Relaxed surfaces of CsNi2As2 (C2/m)

Miller indices refer to the conventional cell with roughly a = 5.4 Å, b = 6.4 Å, c = 7.2 Å, beta = 107.5°. A slab's termination, or an adsorbate's site, needn't be the most stable one. Unless it was free, the lattice is the bulk crystal's, which may come from another functional.

A (001) slab (8 As, 4 Cs and 8 Ni atoms), relaxed in RPBE:
20
Lattice="5.4644 0 0 0 6.5441 0 0 0 30.4288" pbc="T T F"
Cs 5.446 0 8.542
As 5.391 3.272 10.726
As 2.657 0 10.79
Ni 4.352 1.333 11.709
Ni 1.605 1.947 11.697
Ni 1.605 4.598 11.697
Ni 4.352 5.211 11.709
As 0.571 0 12.649
As 3.302 3.272 12.621
Cs 3.242 0 15.235
Cs 0.511 3.272 15.193
As 0.451 0 17.807
As 3.181 3.272 17.78
Ni 2.147 1.325 18.732
Ni 4.865 1.939 18.72
Ni 4.865 4.605 18.72
Ni 2.147 5.219 18.732
As 1.096 3.272 19.639
As 3.826 0 19.703
Cs 3.771 3.272 21.886

A (001) slab with CO added as an adsorbate (8 As, 1 C, 4 Cs, 8 Ni and 1 O atoms), relaxed in RPBE with the first 17 atoms held:
22
Lattice="5.4644 0 0 0 6.5441 0 0 0 30.4288" pbc="T T F"
Cs 5.446 0 7.292
As 2.657 0 9.54
As 5.391 3.272 9.476
Ni 1.605 1.947 10.447
Ni 1.605 4.598 10.447
Ni 4.352 1.333 10.459
Ni 4.352 5.211 10.459
As 0.571 0 11.399
As 3.302 3.272 11.371
Cs 0.511 3.272 13.943
Cs 3.242 0 13.985
As 3.181 3.272 16.53
As 0.451 0 16.557
Ni 2.147 1.325 17.482
Ni 4.865 1.939 17.47
Ni 4.865 4.605 17.47
Ni 2.147 5.219 17.482
As 3.827 -0.001 18.442
As 1.091 3.272 18.382
Cs 3.757 3.259 20.737
C 0.266 6.035 22.21
O 0.729 0.531 22.393

A (001) slab with CO added as an adsorbate (8 As, 1 C, 4 Cs, 8 Ni and 1 O atoms), relaxed in RPBE with the first 17 atoms held:
22
Lattice="5.4644 0 0 0 6.5441 0 0 0 30.4288" pbc="T T F"
Cs 5.446 0 7.292
As 2.657 0 9.54
As 5.391 3.272 9.476
Ni 1.605 1.947 10.447
Ni 1.605 4.598 10.447
Ni 4.352 1.333 10.459
Ni 4.352 5.211 10.459
As 0.571 0 11.399
As 3.302 3.272 11.371
Cs 0.511 3.272 13.943
Cs 3.242 0 13.985
As 3.181 3.272 16.53
As 0.451 0 16.557
Ni 2.147 1.325 17.482
Ni 4.865 1.939 17.47
Ni 4.865 4.605 17.47
Ni 2.147 5.219 17.482
As 3.826 -0.001 18.443
As 1.092 3.272 18.383
Cs 3.757 3.262 20.73
C 3.164 2.087 24.191
O 3.042 1.688 25.261

A (001) slab with H added as an adsorbate (8 As, 4 Cs, 1 H and 8 Ni atoms), relaxed in r2SCAN with the first 17 atoms held:
21
Lattice="5.3535 0 0 0 6.3645 0 0 0 30.0093" pbc="T T F"
Cs 5.345 0 7.266
As 2.621 0 9.445
As 5.297 3.182 9.371
Ni 1.583 1.89 10.344
Ni 1.583 4.474 10.344
Ni 4.274 1.303 10.362
Ni 4.274 5.062 10.362
As 0.566 0 11.298
As 3.236 3.182 11.275
Cs 0.519 3.182 13.739
Cs 3.195 0 13.77
As 0.478 0 16.234
As 3.148 3.182 16.211
Ni 4.793 1.88 17.147
Ni 4.793 4.485 17.147
Ni 2.132 1.292 17.165
Ni 2.132 5.072 17.165
As 1.071 3.182 18.09
H 1.866 0 18.154
As 3.907 0 18.2
Cs 3.693 3.182 20.267

A (001) slab with H added as an adsorbate (8 As, 4 Cs, 1 H and 8 Ni atoms), relaxed in r2SCAN with the first 17 atoms held:
21
Lattice="5.3535 0 0 0 6.3645 0 0 0 30.0093" pbc="T T F"
Cs 5.345 0 7.266
As 2.621 0 9.445
As 5.297 3.182 9.371
Ni 1.583 1.89 10.344
Ni 1.583 4.474 10.344
Ni 4.274 1.303 10.362
Ni 4.274 5.062 10.362
As 0.566 0 11.298
As 3.236 3.182 11.275
Cs 0.519 3.182 13.739
Cs 3.195 0 13.77
As 0.478 0 16.234
As 3.148 3.182 16.211
Ni 4.793 1.88 17.147
Ni 4.793 4.485 17.147
Ni 2.132 1.292 17.165
Ni 2.132 5.072 17.165
As 3.761 0 18.149
As 1.082 3.182 18.069
H 4.069 0 19.742
Cs 3.699 3.183 20.254

A (001) slab with H added as an adsorbate (8 As, 4 Cs, 1 H and 8 Ni atoms), relaxed in r2SCAN with the first 17 atoms held:
21
Lattice="5.3535 0 0 0 6.3645 0 0 0 30.0093" pbc="T T F"
Cs 5.345 0 7.266
As 2.621 0 9.445
As 5.297 3.182 9.371
Ni 1.583 1.89 10.344
Ni 1.583 4.474 10.344
Ni 4.274 1.303 10.362
Ni 4.274 5.062 10.362
As 0.566 0 11.298
As 3.236 3.182 11.275
Cs 0.519 3.182 13.739
Cs 3.195 0 13.77
As 0.478 0 16.234
As 3.148 3.182 16.211
Ni 4.793 1.88 17.147
Ni 4.793 4.485 17.147
Ni 2.132 1.292 17.165
Ni 2.132 5.072 17.165
As 1.103 3.192 18.078
As 3.726 6.333 18.207
H 4.9 1.308 18.603
Cs 3.688 3.281 20.295

A (001) slab with S added as an adsorbate (8 As, 4 Cs, 8 Ni and 1 S atoms), relaxed in r2SCAN with the first 17 atoms held:
21
Lattice="5.3535 0 0 0 6.3645 0 0 0 30.0093" pbc="T T F"
Cs 5.345 0 7.266
As 2.621 0 9.445
As 5.297 3.182 9.371
Ni 1.583 1.89 10.344
Ni 1.583 4.474 10.344
Ni 4.274 1.303 10.362
Ni 4.274 5.062 10.362
As 0.566 0 11.298
As 3.236 3.182 11.275
Cs 0.519 3.182 13.739
Cs 3.195 0 13.77
As 0.478 0 16.234
As 3.148 3.182 16.211
Ni 4.793 1.88 17.147
Ni 4.793 4.485 17.147
Ni 2.132 1.292 17.165
Ni 2.132 5.072 17.165
As 1.087 3.182 18.035
As 3.788 0 18.146
S 4.403 0.001 20.24
Cs 3.424 3.184 20.611

A (001) slab (8 As, 4 Cs and 8 Ni atoms), relaxed in r2SCAN with the first 17 atoms held:
20
Lattice="5.3535 0 0 0 6.3645 0 0 0 30.0093" pbc="T T F"
Cs 5.345 0 7.266
As 2.621 0 9.445
As 5.297 3.182 9.371
Ni 1.583 1.89 10.344
Ni 1.583 4.474 10.344
Ni 4.274 1.303 10.362
Ni 4.274 5.062 10.362
As 0.566 0 11.298
As 3.236 3.182 11.275
Cs 0.519 3.182 13.739
Cs 3.195 0 13.77
As 0.478 0 16.234
As 3.148 3.182 16.211
Ni 4.793 1.88 17.147
Ni 4.793 4.485 17.147
Ni 2.132 1.292 17.165
Ni 2.132 5.072 17.165
As 3.767 0 18.139
As 1.088 3.182 18.065
Cs 3.724 3.182 20.258

A (001) slab (8 As, 4 Cs and 8 Ni atoms), relaxed in HSE06+D4 with the first 17 atoms held:
20
Lattice="5.3535 0 0 0 6.3645 0 0 0 30.0093" pbc="T T F"
Cs 5.345 0 7.266
As 2.621 0 9.445
As 5.297 3.182 9.371
Ni 1.583 1.89 10.344
Ni 1.583 4.474 10.344
Ni 4.274 1.303 10.362
Ni 4.274 5.062 10.362
As 0.566 0 11.298
As 3.236 3.182 11.275
Cs 0.519 3.182 13.739
Cs 3.195 0 13.77
As 0.478 0 16.234
As 3.148 3.182 16.211
Ni 4.793 1.88 17.147
Ni 4.793 4.485 17.147
Ni 2.132 1.292 17.165
Ni 2.132 5.072 17.165
As 3.789 0 18.031
As 1.113 3.182 17.956
Cs 3.752 3.182 20.167

A (001) slab with H added as an adsorbate (8 As, 4 Cs, 1 H and 8 Ni atoms), relaxed in HSE06+D4 with the first 17 atoms held:
21
Lattice="5.3535 0 0 0 6.3645 0 0 0 30.0093" pbc="T T F"
Cs 5.345 0 7.266
As 2.621 0 9.445
As 5.297 3.182 9.371
Ni 1.583 1.89 10.344
Ni 1.583 4.474 10.344
Ni 4.274 1.303 10.362
Ni 4.274 5.062 10.362
As 0.566 0 11.298
As 3.236 3.182 11.275
Cs 0.519 3.182 13.739
Cs 3.195 0 13.77
As 0.478 0 16.234
As 3.148 3.182 16.211
Ni 4.793 1.88 17.147
Ni 4.793 4.485 17.147
Ni 2.132 1.292 17.165
Ni 2.132 5.072 17.165
As 1.085 3.182 18.032
H 1.843 0 18.105
As 3.913 0 18.141
Cs 3.705 3.182 20.194

A (001) slab with H added as an adsorbate (8 As, 4 Cs, 1 H and 8 Ni atoms), relaxed in HSE06+D4 with the first 17 atoms held:
21
Lattice="5.3535 0 0 0 6.3645 0 0 0 30.0093" pbc="T T F"
Cs 5.345 0 7.266
As 2.621 0 9.445
As 5.297 3.182 9.371
Ni 1.583 1.89 10.344
Ni 1.583 4.474 10.344
Ni 4.274 1.303 10.362
Ni 4.274 5.062 10.362
As 0.566 0 11.298
As 3.236 3.182 11.275
Cs 0.519 3.182 13.739
Cs 3.195 0 13.77
As 0.478 0 16.234
As 3.148 3.182 16.211
Ni 4.793 1.88 17.147
Ni 4.793 4.485 17.147
Ni 2.132 1.292 17.165
Ni 2.132 5.072 17.165
As 1.112 3.182 17.993
As 3.797 0 18.069
H 4.326 0 19.571
Cs 3.73 3.182 20.179

A (001) slab with S added as an adsorbate (8 As, 4 Cs, 8 Ni and 1 S atoms), relaxed in HSE06+D4 with the first 17 atoms held:
21
Lattice="5.3535 0 0 0 6.3645 0 0 0 30.0093" pbc="T T F"
Cs 5.345 0 7.266
As 2.621 0 9.445
As 5.297 3.182 9.371
Ni 1.583 1.89 10.344
Ni 1.583 4.474 10.344
Ni 4.274 1.303 10.362
Ni 4.274 5.062 10.362
As 0.566 0 11.298
As 3.236 3.182 11.275
Cs 0.519 3.182 13.739
Cs 3.195 0 13.77
As 0.478 0 16.234
As 3.148 3.182 16.211
Ni 4.793 1.88 17.147
Ni 4.793 4.485 17.147
Ni 2.132 1.292 17.165
Ni 2.132 5.072 17.165
As 1.119 3.182 17.934
As 3.816 0 18.031
S 4.459 0.001 20.098
Cs 3.452 3.183 20.54

A (001) slab with H added as an adsorbate (8 As, 4 Cs, 1 H and 8 Ni atoms), relaxed in RPBE with the first 17 atoms held:
21
Lattice="5.4644 0 0 0 6.5441 0 0 0 30.4288" pbc="T T F"
Cs 5.446 0 7.292
As 2.657 0 9.54
As 5.391 3.272 9.476
Ni 1.605 1.947 10.447
Ni 1.605 4.598 10.447
Ni 4.352 1.333 10.459
Ni 4.352 5.211 10.459
As 0.571 0 11.399
As 3.302 3.272 11.371
Cs 0.511 3.272 13.943
Cs 3.242 0 13.985
As 3.181 3.272 16.53
As 0.451 0 16.557
Ni 2.147 1.325 17.482
Ni 4.865 1.939 17.47
Ni 4.865 4.605 17.47
Ni 2.147 5.219 17.482
As 1.073 3.272 18.416
H 1.894 0 18.469
As 3.962 0 18.522
Cs 3.74 3.272 20.665

A (001) slab with H added as an adsorbate (8 As, 4 Cs, 1 H and 8 Ni atoms), relaxed in RPBE with the first 17 atoms held:
21
Lattice="5.4644 0 0 0 6.5441 0 0 0 30.4288" pbc="T T F"
Cs 5.446 0 7.292
As 2.657 0 9.54
As 5.391 3.272 9.476
Ni 1.605 1.947 10.447
Ni 1.605 4.598 10.447
Ni 4.352 1.333 10.459
Ni 4.352 5.211 10.459
As 0.571 0 11.399
As 3.302 3.272 11.371
Cs 0.511 3.272 13.943
Cs 3.242 0 13.985
As 3.181 3.272 16.53
As 0.451 0 16.557
Ni 2.147 1.325 17.482
Ni 4.865 1.939 17.47
Ni 4.865 4.605 17.47
Ni 2.147 5.219 17.482
As 1.082 3.272 18.394
As 3.812 0 18.476
H 4.029 0 20.109
Cs 3.736 3.274 20.649

A (001) slab with H added as an adsorbate (8 As, 4 Cs, 1 H and 8 Ni atoms), relaxed in RPBE with the first 17 atoms held:
21
Lattice="5.4644 0 0 0 6.5441 0 0 0 30.4288" pbc="T T F"
Cs 5.446 0 7.292
As 2.657 0 9.54
As 5.391 3.272 9.476
Ni 1.605 1.947 10.447
Ni 1.605 4.598 10.447
Ni 4.352 1.333 10.459
Ni 4.352 5.211 10.459
As 0.571 0 11.399
As 3.302 3.272 11.371
Cs 0.511 3.272 13.943
Cs 3.242 0 13.985
As 3.181 3.272 16.53
As 0.451 0 16.557
Ni 2.147 1.325 17.482
Ni 4.865 1.939 17.47
Ni 4.865 4.605 17.47
Ni 2.147 5.219 17.482
As 1.108 3.276 18.403
As 3.792 6.52 18.506
H 4.96 1.45 18.964
Cs 3.739 3.44 20.697

A (001) slab with H added as an adsorbate (16 As, 8 Cs, 1 H and 16 Ni atoms), relaxed in RPBE with the first 22 atoms held:
41
Lattice="5.4644 6.5441 0 -5.4644 6.5441 0 0 0 30.4288" pbc="T T F"
Cs -0.019 6.544 7.293
Cs 5.446 6.544 7.293
As -0.073 3.272 9.476
As -2.807 6.544 9.541
As 2.657 6.544 9.541
As -0.073 9.816 9.476
Ni 1.605 1.947 10.447
Ni 1.605 4.598 10.447
Ni 1.605 8.491 10.447
Ni 1.605 11.142 10.447
Ni -1.113 1.333 10.459
Ni -1.113 5.211 10.459
Ni 4.352 5.211 10.459
Ni -1.113 7.877 10.459
As -2.162 3.272 11.372
As -4.893 6.544 11.399
As 0.571 6.544 11.399
As -2.162 9.816 11.372
Cs 0.511 3.272 13.943
Cs 0.511 9.816 13.943
Cs -2.223 6.544 13.985
Cs 3.242 6.544 13.985
As -5.011 6.544 16.5
As 0.483 6.544 16.521
As -2.292 3.328 16.583
As -2.292 9.761 16.583
Ni -0.589 1.941 17.43
Ni -0.589 11.148 17.43
Ni -0.564 4.613 17.489
Ni 2.151 5.195 17.461
Ni 2.151 7.893 17.461
Ni -0.564 8.475 17.489
Ni -3.312 5.291 17.68
Ni -3.312 7.797 17.68
As 1.092 3.258 18.425
As 3.833 6.544 18.381
As 1.092 9.83 18.425
As -1.433 6.544 18.569
H -3.673 6.544 18.686
Cs -1.69 3.24 20.671
Cs -1.69 9.848 20.671

A (001) slab with H added as an adsorbate (16 As, 8 Cs, 1 H and 16 Ni atoms), relaxed in RPBE with the first 22 atoms held:
41
Lattice="5.4644 6.5441 0 -5.4644 6.5441 0 0 0 30.4288" pbc="T T F"
Cs -0.019 6.544 7.293
Cs 5.446 6.544 7.293
As -0.073 3.272 9.476
As -2.807 6.544 9.541
As 2.657 6.544 9.541
As -0.073 9.816 9.476
Ni 1.605 1.947 10.447
Ni 1.605 4.598 10.447
Ni 1.605 8.491 10.447
Ni 1.605 11.142 10.447
Ni -1.113 1.333 10.459
Ni -1.113 5.211 10.459
Ni 4.352 5.211 10.459
Ni -1.113 7.877 10.459
As -2.162 3.272 11.372
As -4.893 6.544 11.399
As 0.571 6.544 11.399
As -2.162 9.816 11.372
Cs 0.511 3.272 13.943
Cs 0.511 9.816 13.943
Cs -2.223 6.544 13.985
Cs 3.242 6.544 13.985
As -2.298 3.272 16.516
As -5.011 6.532 16.526
As 0.453 6.556 16.526
As -2.26 9.816 16.505
Ni -0.607 1.938 17.439
Ni -0.607 4.606 17.439
Ni 2.149 5.224 17.447
Ni -3.316 7.864 17.447
Ni -3.331 5.209 17.486
Ni 2.133 7.879 17.486
Ni -0.594 8.487 17.49
Ni -0.594 11.145 17.49
As 1.097 3.272 18.324
As -1.635 6.54 18.417
As 3.829 6.548 18.417
As 1.094 9.816 18.437
Cs -1.457 3.272 21.121
Cs -1.977 9.816 21.127
H 1.017 3.272 22.411

A (001) slab with H added as an adsorbate (16 As, 8 Cs, 1 H and 16 Ni atoms), relaxed in RPBE with the first 22 atoms held:
41
Lattice="5.4644 6.5441 0 -5.4644 6.5441 0 0 0 30.4288" pbc="T T F"
Cs -0.019 6.544 7.293
Cs 5.446 6.544 7.293
As -0.073 3.272 9.476
As -2.807 6.544 9.541
As 2.657 6.544 9.541
As -0.073 9.816 9.476
Ni 1.605 1.947 10.447
Ni 1.605 4.598 10.447
Ni 1.605 8.491 10.447
Ni 1.605 11.142 10.447
Ni -1.113 1.333 10.459
Ni -1.113 5.211 10.459
Ni 4.352 5.211 10.459
Ni -1.113 7.877 10.459
As -2.162 3.272 11.372
As -4.893 6.544 11.399
As 0.571 6.544 11.399
As -2.162 9.816 11.372
Cs 0.511 3.272 13.943
Cs 0.511 9.816 13.943
Cs -2.223 6.544 13.985
Cs 3.242 6.544 13.985
As 0.445 6.524 16.538
As -2.273 9.799 16.475
As -2.257 3.205 16.589
As -5.045 6.592 16.61
Ni -3.303 5.226 17.424
Ni 2.124 5.177 17.392
Ni -0.591 8.476 17.442
Ni -0.619 11.166 17.424
Ni -0.58 4.581 17.489
Ni 2.112 7.84 17.532
Ni -3.292 7.877 17.466
Ni -0.673 1.909 17.858
As 1.084 9.839 18.35
As 1.133 3.268 18.445
As -1.63 6.543 18.407
As 3.733 6.435 18.523
H -0.4 1.663 19.351
Cs -1.662 9.791 20.656
Cs -1.824 3.69 20.76

A (001) slab with H added as an adsorbate (16 As, 8 Cs, 1 H and 16 Ni atoms), relaxed in RPBE with the first 22 atoms held:
41
Lattice="5.4644 6.5441 0 -5.4644 6.5441 0 0 0 30.4288" pbc="T T F"
Cs -0.019 6.544 7.293
Cs 5.446 6.544 7.293
As -0.073 3.272 9.476
As -2.807 6.544 9.541
As 2.657 6.544 9.541
As -0.073 9.816 9.476
Ni 1.605 1.947 10.447
Ni 1.605 4.598 10.447
Ni 1.605 8.491 10.447
Ni 1.605 11.142 10.447
Ni -1.113 1.333 10.459
Ni -1.113 5.211 10.459
Ni 4.352 5.211 10.459
Ni -1.113 7.877 10.459
As -2.162 3.272 11.372
As -4.893 6.544 11.399
As 0.571 6.544 11.399
As -2.162 9.816 11.372
Cs 0.511 3.272 13.943
Cs 0.511 9.816 13.943
Cs -2.223 6.544 13.985
Cs 3.242 6.544 13.985
As -2.296 3.247 16.527
As -4.984 6.544 16.521
As -2.296 9.842 16.527
As 0.434 6.544 16.552
Ni -0.619 1.911 17.501
Ni -0.632 4.597 17.489
Ni -3.317 5.21 17.457
Ni 2.091 5.204 17.541
Ni -3.317 7.878 17.457
Ni 2.091 7.884 17.541
Ni -0.632 8.491 17.489
Ni -0.619 11.177 17.501
As 1.055 3.25 18.409
As 1.055 9.838 18.409
As -1.657 6.544 18.452
As 3.773 6.544 18.525
H 3.84 6.544 20.18
Cs -1.745 3.283 20.673
Cs -1.745 9.805 20.673

A (001) slab with S added as an adsorbate (16 As, 8 Cs, 16 Ni and 1 S atoms), relaxed in RPBE with the first 22 atoms held:
41
Lattice="5.4644 6.5441 0 -5.4644 6.5441 0 0 0 30.4288" pbc="T T F"
Cs -0.019 6.544 7.293
Cs 5.446 6.544 7.293
As -0.073 3.272 9.476
As -2.807 6.544 9.541
As 2.657 6.544 9.541
As -0.073 9.816 9.476
Ni 1.605 1.947 10.447
Ni 1.605 4.598 10.447
Ni 1.605 8.491 10.447
Ni 1.605 11.142 10.447
Ni -1.113 1.333 10.459
Ni -1.113 5.211 10.459
Ni 4.352 5.211 10.459
Ni -1.113 7.877 10.459
As -2.162 3.272 11.372
As -4.893 6.544 11.399
As 0.571 6.544 11.399
As -2.162 9.816 11.372
Cs 0.511 3.272 13.943
Cs 0.511 9.816 13.943
Cs -2.223 6.544 13.985
Cs 3.242 6.544 13.985
As -2.285 3.29 16.524
As -4.997 6.544 16.55
As -2.285 9.798 16.524
As 0.439 6.544 16.553
Ni 2.13 5.213 17.442
Ni 2.13 7.875 17.442
Ni -0.616 1.945 17.471
Ni -0.624 4.63 17.51
Ni -3.325 5.212 17.522
Ni -3.325 7.876 17.522
Ni -0.624 8.459 17.51
Ni -0.616 11.143 17.471
As 1.071 3.279 18.389
As 3.807 6.544 18.406
As 1.071 9.809 18.389
As -1.678 6.544 18.59
Cs -1.747 3.156 20.819
Cs -1.747 9.932 20.819
S -1.565 6.544 20.852
